Relaxed structures from a DFT study of these cases:
- (cyclopentadienyl)tris(dimethylamido)hafnium adsorbed on a full inhibitor layer of 2,2,6,6-tetramethyl-3,5-heptanedione (enol) (bound by Hthd + OH* → C11H19O2* + H2O; 1.4 per nm²) on amorphous SiO2 with 4.1 OH per nm²
- the reaction O-H* + HfCp(NMe2)3 → O-Hf(C5H5)(NMe2)2* + HNMe2 (HfCp(NMe2)3 = (cyclopentadienyl)tris(dimethylamido)hafnium) at a full inhibitor layer of 2,2,6,6-tetramethyl-3,5-heptanedione (enol) (bound by Hthd + OH* → C11H19O2* + H2O; 1.4 per nm²) on amorphous SiO2 with 4.1 OH per nm²
- the reaction [C11H19O2]* + HfCp(NMe2)3 → NMe2* + [C11H19O2]Hf(C5H5)(NMe2)2 (HfCp(NMe2)3 = (cyclopentadienyl)tris(dimethylamido)hafnium) at a full inhibitor layer of 2,2,6,6-tetramethyl-3,5-heptanedione (enol) (bound by Hthd + OH* → C11H19O2* + H2O; 1.4 per nm²) on amorphous SiO2 with 4.1 OH per nm²
- (cyclopentadienyl)tris(dimethylamido)hafnium adsorbed on a full inhibitor layer of 2,2,6,6-tetramethyl-3,5-heptanedione (enol) (bound by Hthd + OH* → C11H19O2* + H2O; 1.4 per nm²), less one molecule per cell, on amorphous SiO2 with 4.1 OH per nm²
- the reaction O-H* + HfCp(NMe2)3 → O-Hf(C5H5)(NMe2)2* + HNMe2 (HfCp(NMe2)3 = (cyclopentadienyl)tris(dimethylamido)hafnium) at a full inhibitor layer of 2,2,6,6-tetramethyl-3,5-heptanedione (enol) (bound by Hthd + OH* → C11H19O2* + H2O; 1.4 per nm²), less one molecule per cell, on amorphous SiO2 with 4.1 OH per nm²
- the reaction [C11H19O2]* + HfCp(NMe2)3 → NMe2* + [C11H19O2]Hf(C5H5)(NMe2)2* (HfCp(NMe2)3 = (cyclopentadienyl)tris(dimethylamido)hafnium) at a full inhibitor layer of 2,2,6,6-tetramethyl-3,5-heptanedione (enol) (bound by Hthd + OH* → C11H19O2* + H2O; 1.4 per nm²), less one molecule per cell, on amorphous SiO2 with 4.1 OH per nm²

They can include metastable forms and reference structures, such as a clean host or a free molecule. Learned potentials proposed many of the starting structures, and made any amorphous part.

A slab (C22H53HfN3O61Si29), relaxed in r2SCAN+rVV10 with the first 34 atoms held:
169
Lattice="12.0481 0 0 -0.1842 12.0409 0 0 0 30" pbc="T T F"
H 6.495 8.504 6
H 1.397 2.37 6.221
H 5.891 4.253 6.189
H 11.44 11.547 6.236
O 0.269 11.591 6.618
O 0.771 2.226 6.933
O 8.161 3.645 7.092
H 10.633 4.226 7.212
Si 6.606 3.958 7.436
Si 6.571 8.685 7.449
Si 0.771 0.764 7.654
O 7.192 10.182 7.744
H 2.94 4.14 7.884
Si 9.444 3.98 8.027
O 5.941 2.668 8.148
O 7.549 7.546 8.092
O 5.076 8.57 8.086
O 2.237 0.405 8.21
O 6.488 5.182 8.481
O 9.145 0.083 8.704
O 11.695 0.874 8.784
O 9.067 5.368 8.81
O 3.884 10.753 8.875
O 9.703 2.679 8.951
Si 7.654 6.183 8.968
Si 7.948 10.878 9.001
Si 3.326 0.06 9.346
Si 10.2 1.178 9.301
Si 4.285 9.267 9.312
O 8.806 9.659 9.647
O 2.968 8.441 9.835
O 6.863 11.426 10.101
O 5.329 9.28 10.562
O 2.308 11.819 10.685
Si 3.006 4.288 9.336
O 3.027 5.887 9.455
O 4.477 1.158 9.662
Si 5.369 2.511 9.667
O 4.372 3.73 9.994
O 1.788 3.614 10.179
O 7.318 6.42 10.535
Si 2.855 7.016 10.564
O 6.553 2.629 10.78
O 10.317 1.057 10.899
Si 9.208 9.483 11.213
O 1.406 6.769 11.259
O 10.696 10.002 11.492
O 11.729 3.19 11.615
O 4.132 7.03 11.579
Si 1.289 3.298 11.693
O 9.01 7.964 11.706
Si 7.105 11.481 11.712
O 9.06 3.136 11.833
Si 4.965 8.4 11.908
Si 10.447 2.265 11.986
Si 7.596 2.446 12.014
Si 7.663 7.094 11.953
Si 2.022 0.293 12.136
O 7.904 0.864 12.098
O 8.193 10.37 12.094
O 2.002 1.926 12.235
O 0.342 11.817 12.343
O 6.413 8.001 12.486
O 1.662 4.572 12.671
Si 1.165 6.128 12.731
O 5.866 11.271 12.743
Si 11.438 10.609 12.792
O 3.979 9.245 12.865
O 7.944 6.061 13.163
O 11.699 6.168 13.339
O 0.288 9.36 13.316
O 2.771 11.62 13.261
O 10.709 1.67 13.435
O 7.031 2.842 13.48
O 1.952 7.192 13.688
O 10.418 11.21 13.898
Si 3.388 10.285 13.951
Si 1.187 8.487 14.335
Si 5.972 11.31 14.389
Si 10.255 0.613 14.642
Si 8.229 6.514 14.704
O 9.691 7.24 14.732
Si 11.182 6.662 14.813
O 6.255 0.771 14.93
O 8.778 1.281 14.865
Si 7.323 1.987 14.854
O 2.309 9.502 14.895
O 7.157 10.334 14.918
O 4.578 10.711 14.943
H 7.059 8.423 15.024
H 2.026 1.23 15.188
O 7.1 7.49 15.299
H 7.977 10.708 15.288
O 0.139 7.817 15.389
H 3.822 6.484 15.484
O 11.538 1.152 15.629
H 2.95 4.964 15.67
O 8.308 5.206 15.674
H 0.867 3.256 15.932
H 9.217 4.994 15.941
O 11.083 5.406 15.854
H 11.849 4.85 16.026
H 7.393 3.817 16.068
O 9.479 11.495 16.104
C 2.293 1.01 16.221
O 7.076 2.897 16.151
C 3.156 5.928 16.161
H 2.22 6.482 16.247
H 2.234 11.971 16.329
H 3.251 1.486 16.437
H 5.654 5.296 16.685
H 8.706 9.048 16.677
C 11.963 0.859 16.834
C 1.059 3.052 16.989
H 4.672 3.884 17.093
C 1.221 1.537 17.19
H 1.976 3.567 17.284
H 6.143 7.675 17.33
C 9.929 11.39 17.287
C 4.919 4.908 17.405
H 4.352 9.651 17.351
H 7.207 11.019 17.355
N 3.739 5.749 17.472
H 0.575 9.264 17.523
H 0.24 3.441 17.602
H 10.165 8.692 17.609
C 11.288 0.018 17.682
C 9.147 9.084 17.67
H -0.056 7.027 18
H 2.165 9.874 17.984
C 5.685 8.099 18.212
C 4.735 9.145 18.226
C 9.145 10.511 18.242
H 8.56 8.436 18.323
C 1.327 9.266 18.325
C 7.711 11.065 18.319
H 5.413 4.836 18.38
C 1.654 1.257 18.627
H 7.896 0.062 18.661
N 1.745 7.924 18.653
H 11.491 11.897 18.671
H 1.804 0.19 18.8
H 2.605 1.759 18.813
C 0.58 7.085 18.894
Hf 3.554 7.044 19.03
H 7.134 10.466 19.024
H 0.879 6.068 19.163
H 0.868 9.772 19.193
H 0.931 1.634 19.353
H 3.358 3.981 19.541
C 5.913 7.702 19.551
C 4.384 9.404 19.575
H -0.041 7.475 19.716
H 10.742 10.065 19.666
C 9.734 10.485 19.651
H 6.573 6.912 19.878
H 3.673 10.141 19.918
H 9.757 11.479 20.102
H 9.104 9.852 20.277
C 5.113 8.516 20.395
C 3.163 4.333 20.555
N 3.2 5.777 20.606
H 2.177 3.944 20.862
H 3.908 3.875 21.225
H 5.063 8.453 21.472
C 2.932 6.254 21.945
H 2.887 7.345 21.974
H 1.965 5.88 22.316
H 3.7 5.93 22.666

A slab (C11H30O61Si29), relaxed in r2SCAN+rVV10 with the first 34 atoms held:
131
Lattice="12.0481 0 0 -0.1842 12.0409 0 0 0 27.5" pbc="T T F"
H 6.495 8.504 6
H 1.397 2.37 6.221
H 5.891 4.253 6.189
H 11.44 11.547 6.235
O 0.269 11.591 6.618
O 0.771 2.226 6.933
O 8.161 3.645 7.092
H 10.633 4.226 7.212
Si 6.606 3.958 7.436
Si 6.571 8.685 7.449
Si 0.771 0.764 7.654
O 7.192 10.182 7.743
H 2.94 4.14 7.884
Si 9.444 3.98 8.027
O 5.941 2.668 8.148
O 7.549 7.546 8.092
O 5.076 8.57 8.086
O 2.237 0.405 8.21
O 6.488 5.182 8.481
O 9.145 0.083 8.704
O 11.695 0.874 8.784
O 9.067 5.368 8.81
O 3.884 10.753 8.875
O 9.703 2.679 8.951
Si 7.654 6.183 8.968
Si 7.948 10.878 9
Si 3.326 0.06 9.347
Si 10.2 1.178 9.301
Si 4.285 9.267 9.312
O 8.806 9.659 9.647
O 2.968 8.441 9.835
O 6.863 11.426 10.101
O 5.329 9.28 10.562
O 2.308 11.819 10.685
Si 3.001 4.287 9.338
O 3.009 5.885 9.462
O 4.474 1.16 9.662
Si 5.366 2.513 9.666
O 4.371 3.734 9.992
O 1.788 3.603 10.18
O 7.322 6.42 10.537
Si 2.858 7.018 10.57
O 6.549 2.629 10.779
O 10.318 1.056 10.898
Si 9.21 9.482 11.213
O 1.418 6.784 11.287
O 10.7 9.995 11.496
O 11.726 3.191 11.617
O 4.143 7.027 11.573
Si 1.287 3.291 11.694
O 9.013 7.964 11.706
Si 7.107 11.481 11.712
O 9.056 3.14 11.82
Si 4.968 8.401 11.909
Si 10.441 2.268 11.98
Si 7.595 2.448 12.011
Si 7.665 7.095 11.957
Si 2.023 0.284 12.138
O 7.903 0.866 12.098
O 8.199 10.374 12.093
O 1.993 1.918 12.24
O 0.348 11.798 12.356
O 6.417 8.008 12.487
O 1.663 4.564 12.674
Si 1.177 6.123 12.75
O 5.868 11.267 12.74
Si 11.439 10.592 12.802
O 3.974 9.238 12.864
O 7.942 6.071 13.174
O 11.706 6.166 13.345
O 0.274 9.334 13.335
O 2.778 11.613 13.258
O 10.69 1.672 13.43
O 7.036 2.848 13.477
O 1.964 7.165 13.733
O 10.417 11.211 13.9
Si 3.388 10.277 13.954
Si 1.185 8.47 14.356
Si 5.969 11.312 14.386
Si 10.248 0.615 14.639
Si 8.223 6.515 14.721
O 9.692 7.235 14.746
Si 11.181 6.651 14.82
O 6.245 0.777 14.919
O 8.769 1.279 14.878
Si 7.314 1.993 14.854
O 2.302 9.501 14.895
O 7.158 10.345 14.926
O 4.58 10.707 14.94
H 7.045 8.414 15.061
H 2.093 1.066 15.157
O 7.107 7.486 15.34
H 7.986 10.722 15.266
O 0.142 7.796 15.414
O 11.543 1.177 15.605
H 0.915 3.169 15.701
O 8.308 5.194 15.671
H 11.782 4.711 15.838
O 11.084 5.372 15.836
H 9.221 4.976 15.922
O 7.049 2.904 16.146
H 7.37 3.823 16.071
O 9.514 11.509 16.11
C 2.338 0.921 16.207
H 3.31 1.382 16.397
H 2.24 11.892 16.405
H 8.877 9.026 16.589
C 12.007 0.881 16.791
C 1.163 3.058 16.76
H 2.123 3.545 16.936
C 1.271 1.567 17.109
C 10.018 11.369 17.267
H 0.409 3.548 17.382
H 7.319 10.899 17.395
H 10.351 8.661 17.489
C 11.376 0.008 17.643
C 9.325 9.027 17.579
H 8.761 8.333 18.205
C 9.294 10.427 18.212
C 7.842 10.917 18.349
C 1.677 1.409 18.573
H 11.609 11.88 18.618
H 2.611 1.947 18.741
H 7.805 11.934 18.745
H 1.852 0.364 18.831
H 7.311 10.259 19.039
H 0.924 1.818 19.25
H 10.961 9.994 19.556
C 9.937 10.37 19.597
H 9.938 11.346 20.087
H 9.361 9.686 20.223

A slab (C11H30O61Si29), relaxed in r2SCAN+rVV10 with the first 34 atoms held:
131
Lattice="12.0481 0 0 -0.1842 12.0409 0 0 0 27.5" pbc="T T F"
H 6.495 8.504 6
H 1.397 2.37 6.221
H 5.891 4.253 6.189
H 11.44 11.547 6.235
O 0.269 11.591 6.618
O 0.771 2.226 6.933
O 8.161 3.645 7.092
H 10.633 4.226 7.212
Si 6.606 3.958 7.436
Si 6.571 8.685 7.449
Si 0.771 0.764 7.654
O 7.192 10.182 7.743
H 2.94 4.14 7.884
Si 9.444 3.98 8.027
O 5.941 2.668 8.148
O 7.549 7.546 8.092
O 5.076 8.57 8.086
O 2.237 0.405 8.21
O 6.488 5.182 8.481
O 9.145 0.083 8.704
O 11.695 0.874 8.784
O 9.067 5.368 8.81
O 3.884 10.753 8.875
O 9.703 2.679 8.951
Si 7.654 6.183 8.968
Si 7.948 10.878 9
Si 3.326 0.06 9.347
Si 10.2 1.178 9.301
Si 4.285 9.267 9.312
O 8.806 9.659 9.647
O 2.968 8.441 9.835
O 6.863 11.426 10.101
O 5.329 9.28 10.562
O 2.308 11.819 10.685
Si 3.003 4.287 9.333
O 3.034 5.886 9.446
O 4.476 1.157 9.661
Si 5.364 2.511 9.663
O 4.364 3.727 9.995
O 1.779 3.617 10.169
O 7.32 6.424 10.536
Si 2.869 7.013 10.556
O 6.546 2.633 10.773
O 10.314 1.059 10.899
Si 9.205 9.487 11.217
O 1.423 6.769 11.253
O 10.689 10.006 11.516
O 11.723 3.193 11.616
O 4.145 7.026 11.57
Si 1.285 3.291 11.682
O 9.007 7.968 11.711
Si 7.1 11.483 11.714
O 9.046 3.148 11.81
Si 4.965 8.402 11.909
Si 10.43 2.276 11.975
Si 7.586 2.454 12.007
Si 7.661 7.097 11.958
Si 2.016 0.284 12.136
O 7.89 0.872 12.099
O 8.194 10.378 12.097
O 1.994 1.918 12.219
O 0.339 11.804 12.356
O 6.412 8.007 12.492
O 1.668 4.561 12.663
Si 1.182 6.12 12.717
O 5.864 11.258 12.744
Si 11.428 10.608 12.821
O 3.965 9.238 12.861
O 7.938 6.065 13.169
O 11.702 6.162 13.284
O 2.757 11.608 13.269
O 10.661 1.696 13.433
O 0.251 9.344 13.362
O 7.02 2.863 13.468
O 1.956 7.17 13.7
O 10.425 11.242 13.928
Si 3.375 10.268 13.957
Si 1.173 8.457 14.353
Si 5.952 11.32 14.392
Si 10.222 0.649 14.655
Si 8.232 6.492 14.717
O 9.711 7.188 14.744
Si 7.278 2.005 14.847
Si 11.196 6.595 14.778
O 6.204 0.793 14.9
O 8.731 1.287 14.871
O 2.294 9.484 14.898
O 4.565 10.704 14.941
H 2.431 1.264 15.018
O 7.149 10.376 14.958
H 1.362 2.665 15.078
H 7.058 8.396 15.066
O 7.129 7.471 15.349
H 7.953 10.778 15.326
O 0.143 7.74 15.398
H 11.672 4.5 15.452
O 11.476 1.291 15.635
C 2.059 2.063 15.66
O 8.312 5.167 15.662
O 11.15 5.258 15.729
H 2.91 2.685 15.94
H 9.223 4.924 15.888
O 6.999 2.91 16.139
H 7.336 3.824 16.078
O 9.529 11.578 16.146
H 8.93 8.946 16.53
C 0.147 0.731 16.574
C 1.408 1.494 16.925
C 10.26 11.197 17.116
H 2.49 11.765 17.079
H 10.481 8.476 17.233
C 11.579 11.662 17.264
H 0.22 3.283 17.359
C 9.495 8.887 17.457
H 7.575 10.841 17.583
C 2.422 0.614 17.66
H 3.341 1.184 17.809
C 0.965 2.651 17.844
H 0.157 11.256 18.038
H 1.833 3.267 18.086
H 8.972 8.202 18.128
C 9.615 10.264 18.125
C 8.216 10.803 18.462
H 2.064 0.304 18.643
H 0.537 2.272 18.774
H 8.27 11.806 18.891
H 11.404 9.674 19.233
H 7.75 10.141 19.193
C 10.432 10.137 19.41
H 10.587 11.105 19.891
H 9.891 9.497 20.109

A slab (C11H30O61Si29), relaxed in r2SCAN+rVV10 with the first 34 atoms held:
131
Lattice="12.0481 0 0 -0.1842 12.0409 0 0 0 27.5" pbc="T T F"
H 6.495 8.504 6
H 1.397 2.37 6.221
H 5.891 4.253 6.189
H 11.44 11.547 6.235
O 0.269 11.591 6.618
O 0.771 2.226 6.933
O 8.161 3.645 7.092
H 10.633 4.226 7.212
Si 6.606 3.958 7.436
Si 6.571 8.685 7.449
Si 0.771 0.764 7.654
O 7.192 10.182 7.743
H 2.94 4.14 7.884
Si 9.444 3.98 8.027
O 5.941 2.668 8.148
O 7.549 7.546 8.092
O 5.076 8.57 8.086
O 2.237 0.405 8.21
O 6.488 5.182 8.481
O 9.145 0.083 8.704
O 11.695 0.874 8.784
O 9.067 5.368 8.81
O 3.884 10.753 8.875
O 9.703 2.679 8.951
Si 7.654 6.183 8.968
Si 7.948 10.878 9
Si 3.326 0.06 9.347
Si 10.2 1.178 9.301
Si 4.285 9.267 9.312
O 8.806 9.659 9.647
O 2.968 8.441 9.835
O 6.863 11.426 10.101
O 5.329 9.28 10.562
O 2.308 11.819 10.685
Si 2.993 4.292 9.338
O 2.995 5.889 9.472
O 4.474 1.161 9.662
Si 5.361 2.517 9.664
O 4.365 3.738 9.989
O 1.78 3.609 10.178
O 7.332 6.403 10.545
Si 2.845 7.023 10.581
O 6.541 2.642 10.782
O 10.321 1.051 10.897
Si 9.212 9.489 11.214
O 1.41 6.797 11.306
O 10.701 10.001 11.502
O 11.729 3.184 11.623
O 4.137 7.031 11.578
Si 1.288 3.301 11.697
O 9.013 7.968 11.704
Si 7.109 11.488 11.711
O 9.065 3.151 11.786
Si 4.965 8.401 11.907
Si 10.44 2.266 11.973
Si 7.609 2.456 11.991
Si 7.668 7.099 11.954
Si 2.027 0.295 12.136
O 7.912 0.875 12.078
O 8.197 10.377 12.095
O 2.006 1.928 12.23
O 0.347 11.818 12.352
O 6.418 8.008 12.474
O 1.65 4.576 12.673
O 5.869 11.298 12.743
Si 1.163 6.132 12.772
Si 11.463 10.593 12.798
O 3.989 9.246 12.871
O 7.941 6.108 13.212
O 0.318 9.342 13.306
O 2.781 11.617 13.251
O 10.646 1.673 13.43
O 11.694 6.203 13.368
O 7.096 2.856 13.477
O 1.97 7.166 13.75
O 10.457 11.195 13.92
Si 3.395 10.287 13.953
Si 1.201 8.482 14.357
Si 5.957 11.365 14.388
Si 10.267 0.597 14.638
Si 8.202 6.688 14.71
O 9.698 7.32 14.731
Si 7.353 1.975 14.838
O 6.204 0.836 14.918
O 8.744 1.145 14.875
H 1.838 1.809 14.904
Si 11.18 6.69 14.852
O 2.316 9.513 14.901
O 7.175 10.435 14.925
O 4.582 10.733 14.94
H 7.126 8.673 15.058
O 7.127 7.722 15.288
O 0.144 7.845 15.42
H 7.957 10.817 15.359
O 11.502 1.217 15.621
H 2.637 0.439 15.702
C 2.303 1.469 15.828
O 8.169 5.417 15.768
H 7.472 3.851 15.939
O 11.19 5.47 15.917
H 3.185 2.084 16.017
H 10.378 4.957 15.98
O 7.208 2.932 16.12
O 9.568 11.441 16.173
H 0.48 3.448 16.265
H 7.912 5.721 16.645
C 0.093 0.784 16.685
H 8.478 9.039 16.888
C 1.332 1.586 17.012
C 0.915 3.054 17.18
C 10.254 11.167 17.198
H 1.796 3.651 17.422
C 11.505 11.777 17.44
H 10.905 8.533 17.574
H 7.613 10.395 17.619
C 8.364 9.625 17.798
H 0.189 3.173 17.988
H 2.353 0.056 18.186
C 9.692 10.219 18.245
C 2.027 1.094 18.28
H 0.017 11.485 18.31
H 2.916 1.703 18.45
C 10.697 9.082 18.493
H 7.984 8.964 18.579
H 11.645 9.444 18.89
H 1.385 1.187 19.159
H 10.272 8.389 19.223
H 8.798 11.865 19.368
C 9.479 11.028 19.538
H 10.417 11.422 19.931
H 9.038 10.377 20.296

A slab (C22H53HfN3O61Si29), relaxed in r2SCAN+rVV10 with the first 34 atoms held:
169
Lattice="12.0481 0 0 -0.1842 12.0409 0 0 0 30" pbc="T T F"
H 6.495 8.504 6
H 1.397 2.37 6.221
H 5.891 4.253 6.189
H 11.44 11.547 6.236
O 0.269 11.591 6.618
O 0.771 2.226 6.933
O 8.161 3.645 7.092
H 10.633 4.226 7.212
Si 6.606 3.958 7.436
Si 6.571 8.685 7.449
Si 0.771 0.764 7.654
O 7.192 10.182 7.744
H 2.94 4.14 7.884
Si 9.444 3.98 8.027
O 5.941 2.668 8.148
O 7.549 7.546 8.092
O 5.076 8.57 8.086
O 2.237 0.405 8.21
O 6.488 5.182 8.481
O 9.145 0.083 8.704
O 11.695 0.874 8.784
O 9.067 5.368 8.81
O 3.884 10.753 8.875
O 9.703 2.679 8.951
Si 7.654 6.183 8.968
Si 7.948 10.878 9.001
Si 3.326 0.06 9.346
Si 10.2 1.178 9.301
Si 4.285 9.267 9.312
O 8.806 9.659 9.647
O 2.968 8.441 9.835
O 6.863 11.426 10.101
O 5.329 9.28 10.562
O 2.308 11.819 10.685
Si 3.006 4.294 9.338
O 3.008 5.89 9.476
O 4.473 1.162 9.663
Si 5.368 2.514 9.671
O 4.377 3.74 9.99
O 1.796 3.603 10.175
O 7.291 6.445 10.518
Si 2.855 7.024 10.585
O 6.533 2.625 10.811
O 10.329 1.066 10.901
Si 9.22 9.472 11.205
O 1.42 6.794 11.309
O 10.717 9.977 11.469
O 11.729 3.221 11.597
O 4.142 7.037 11.586
Si 1.294 3.308 11.692
O 9.01 7.956 11.693
Si 7.116 11.464 11.713
O 9.052 3.144 11.804
Si 7.653 7.102 11.936
Si 4.965 8.412 11.918
Si 10.449 2.302 11.952
Si 7.602 2.432 12.024
Si 2.015 0.292 12.136
O 7.915 0.852 12.091
O 8.224 10.373 12.089
O 1.981 1.924 12.235
O 0.335 11.806 12.346
O 6.415 8.013 12.499
O 1.669 4.572 12.672
O 5.888 11.223 12.743
Si 1.169 6.126 12.772
Si 11.454 10.572 12.775
O 3.965 9.254 12.867
O 7.935 6.016 13.086
O 11.698 6.182 13.35
O 0.301 9.332 13.304
O 2.758 11.629 13.271
O 10.704 1.725 13.425
O 7.12 2.797 13.528
O 1.964 7.162 13.76
O 10.407 11.183 13.865
Si 3.369 10.288 13.961
Si 1.178 8.47 14.362
Si 5.989 11.237 14.392
Si 10.273 0.601 14.524
Si 8.252 6.357 14.648
H 4.832 4.101 14.681
O 9.66 7.18 14.719
Si 11.176 6.643 14.844
O 6.278 0.716 14.901
O 8.787 1.079 14.911
Si 7.379 1.903 14.89
O 2.288 9.51 14.902
O 7.118 10.222 14.929
O 4.561 10.718 14.944
H 6.969 8.147 15.11
H 4.614 2.506 15.419
H 3.268 3.646 15.373
O 8.519 4.976 15.441
O 7.08 7.214 15.353
O 0.105 7.834 15.403
H 7.923 10.497 15.418
C 4.355 3.562 15.512
H 7.853 4.244 15.534
H 1.982 0.905 15.569
O 11.378 0.947 15.7
H 0.598 3.028 15.827
H 10.447 4.878 15.863
O 11.248 5.422 15.906
O 7.238 2.866 16.149
H 4.547 6.07 16.06
O 9.345 11.018 16.268
C 2.123 0.902 16.652
N 4.763 4.111 16.8
H 5.059 0.383 16.945
C 11.743 0.681 16.942
H 2.996 1.516 16.875
C 0.715 2.951 16.907
C 4.242 5.464 16.924
H 3.141 5.473 16.954
H 8.337 8.648 16.964
H 2.134 11.918 16.977
H 1.592 3.534 17.197
H 8.51 4.059 17.279
C 0.897 1.501 17.364
H 11.891 3.408 17.375
C 9.897 10.923 17.379
H 7.689 0.374 17.457
H 10.8 8.375 17.45
C 10.978 11.79 17.748
H 4.621 5.945 17.825
H 7.392 6.099 17.762
H 7.378 9.882 17.79
C 5.529 0.722 17.854
C 8.193 9.166 17.911
Hf 6.127 3.165 17.988
H 9.153 6.139 17.982
C 6.912 0.7 18.133
N 8.262 4.235 18.249
C 8.218 5.71 18.355
C 10.618 8.816 18.431
C 9.474 9.845 18.378
H 9.566 2.651 18.718
H 7.882 8.43 18.655
H 11.402 11.671 18.73
H 11.551 9.264 18.778
C 1.103 1.487 18.878
H 10.289 4.268 18.876
C 4.866 1.253 18.993
C 9.38 3.678 19.033
H 3.802 1.373 19.106
H 1.884 2.204 19.136
H 3.617 4.133 19.064
H 10.346 8.019 19.128
H 1.411 0.508 19.251
C 7.104 1.213 19.439
H 0.195 1.79 19.405
H 8.076 6.006 19.391
N 5.644 4.413 19.602
C 9.252 10.428 19.78
H 8.438 11.152 19.781
H 8.051 1.337 19.942
C 4.225 4.431 19.92
C 5.841 1.542 19.972
H 9.144 3.681 20.097
H 3.894 5.436 20.223
H 10.146 10.901 20.189
H 8.975 9.615 20.455
H 7.441 4.569 20.693
H 3.987 3.749 20.758
C 6.371 4.738 20.802
H 5.653 1.972 20.943
H 6.226 5.787 21.109
H 6.041 4.119 21.657

A slab (C20H46HfN2O61Si29), relaxed in r2SCAN+rVV10 with the first 34 atoms held:
159
Lattice="12.0481 0 0 -0.1842 12.0409 0 0 0 30" pbc="T T F"
H 6.495 8.504 6
H 1.397 2.37 6.221
H 5.891 4.253 6.189
H 11.44 11.547 6.235
O 0.269 11.591 6.618
O 0.771 2.226 6.933
O 8.161 3.645 7.092
H 10.633 4.226 7.212
Si 6.606 3.958 7.436
Si 6.571 8.685 7.449
Si 0.771 0.764 7.654
O 7.192 10.182 7.744
H 2.94 4.14 7.884
Si 9.444 3.98 8.027
O 5.941 2.668 8.148
O 7.549 7.546 8.092
O 5.076 8.57 8.086
O 2.237 0.405 8.21
O 6.488 5.182 8.481
O 9.145 0.083 8.704
O 11.695 0.874 8.784
O 9.067 5.368 8.81
O 3.884 10.753 8.875
O 9.703 2.679 8.951
Si 7.654 6.183 8.968
Si 7.948 10.878 9.001
Si 3.326 0.06 9.346
Si 10.2 1.178 9.301
Si 4.285 9.267 9.312
O 8.806 9.659 9.647
O 2.968 8.441 9.835
O 6.863 11.426 10.101
O 5.329 9.28 10.562
O 2.308 11.819 10.685
Si 2.988 4.287 9.338
O 2.997 5.884 9.472
O 4.475 1.159 9.662
Si 5.36 2.517 9.666
O 4.359 3.732 9.991
O 1.772 3.598 10.174
O 7.309 6.435 10.527
Si 2.852 7.021 10.578
O 6.528 2.637 10.8
O 10.315 1.049 10.897
Si 9.219 9.488 11.212
O 1.416 6.793 11.3
O 10.706 10.008 11.498
O 4.144 7.031 11.575
O 11.733 3.164 11.658
Si 1.294 3.293 11.699
O 9.014 7.97 11.699
Si 7.112 11.478 11.711
O 9.053 3.148 11.768
Si 7.665 7.103 11.945
Si 4.971 8.402 11.91
Si 10.424 2.264 11.975
Si 7.603 2.454 12.005
Si 2.028 0.295 12.138
O 7.89 0.869 12.104
O 8.215 10.385 12.096
O 2.021 1.927 12.24
O 0.341 11.836 12.358
O 6.42 8.013 12.492
O 1.68 4.569 12.661
O 5.881 11.242 12.743
Si 1.178 6.12 12.763
Si 11.46 10.603 12.797
O 3.98 9.245 12.866
O 7.94 6.045 13.128
O 0.33 9.357 13.289
O 2.773 11.618 13.265
O 10.56 1.66 13.432
O 11.715 6.168 13.361
O 7.122 2.847 13.506
O 1.981 7.164 13.736
O 10.454 11.199 13.927
Si 3.389 10.279 13.956
Si 1.201 8.477 14.334
Si 5.974 11.3 14.386
Si 10.262 0.596 14.666
Si 8.269 6.447 14.675
O 9.693 7.243 14.69
Si 11.188 6.655 14.842
O 6.22 0.786 14.881
Si 7.344 1.954 14.862
H 1.457 2.703 14.935
O 2.311 9.504 14.9
O 4.581 10.714 14.945
O 8.747 1.144 14.999
O 7.145 10.345 14.977
H 7.061 8.301 15.121
H 7.993 10.693 15.286
O 7.13 7.364 15.359
O 0.136 7.841 15.381
H 2.547 0.508 15.528
O 11.526 1.28 15.573
O 8.528 5.117 15.554
H 7.908 4.362 15.654
O 11.206 5.457 15.929
C 1.457 2.982 15.988
H 10.327 5.039 15.99
O 7.121 2.938 16.111
H 2.386 3.521 16.192
H 0.622 3.659 16.16
O 9.707 11.433 16.215
C 2.6 0.848 16.563
C 0.146 0.936 16.641
H 3.515 1.434 16.668
H 9.101 8.841 16.65
C 1.399 1.752 16.893
H 5.031 5.854 17.001
H 5.407 0.358 17.206
H 6.755 5.522 17.19
C 10.467 11.177 17.202
H 2.475 12.016 17.215
H 11.615 8.693 17.338
C 11.631 11.932 17.447
C 8.898 9.262 17.635
H 8.001 9.878 17.566
H 9.598 2.267 17.705
C 5.815 5.649 17.74
H 7.996 0.207 17.822
H 10.566 3.742 17.756
C 5.856 0.73 18.114
Hf 6.868 3.064 18.117
C 10.099 10.046 18.156
C 9.831 3.147 18.316
H 8.684 8.434 18.314
C 11.299 9.092 18.299
H 0.196 11.688 18.299
C 7.23 0.645 18.447
C 1.463 2.197 18.359
H 5.949 6.548 18.356
H 2.364 2.796 18.501
H 0.605 2.819 18.618
N 8.638 3.915 18.608
N 5.51 4.479 18.56
H 9.57 5.803 18.635
H 3.462 4.935 18.768
H 0.105 9.576 18.773
H 10.998 8.255 18.934
H 1.501 1.355 19.053
C 5.198 1.412 19.155
H 4.146 1.648 19.185
H 10.329 2.789 19.233
C 8.948 5.158 19.275
C 4.346 4.705 19.379
H 8.033 5.699 19.518
C 9.789 10.636 19.543
H 8.898 11.259 19.526
C 7.415 1.264 19.709
H 10.623 11.227 19.926
H 4.124 3.832 19.991
C 6.159 1.753 20.139
H 4.5 5.561 20.052
H 8.351 1.377 20.234
H 9.504 4.993 20.211
H 9.61 9.813 20.239
H 5.971 2.295 21.053
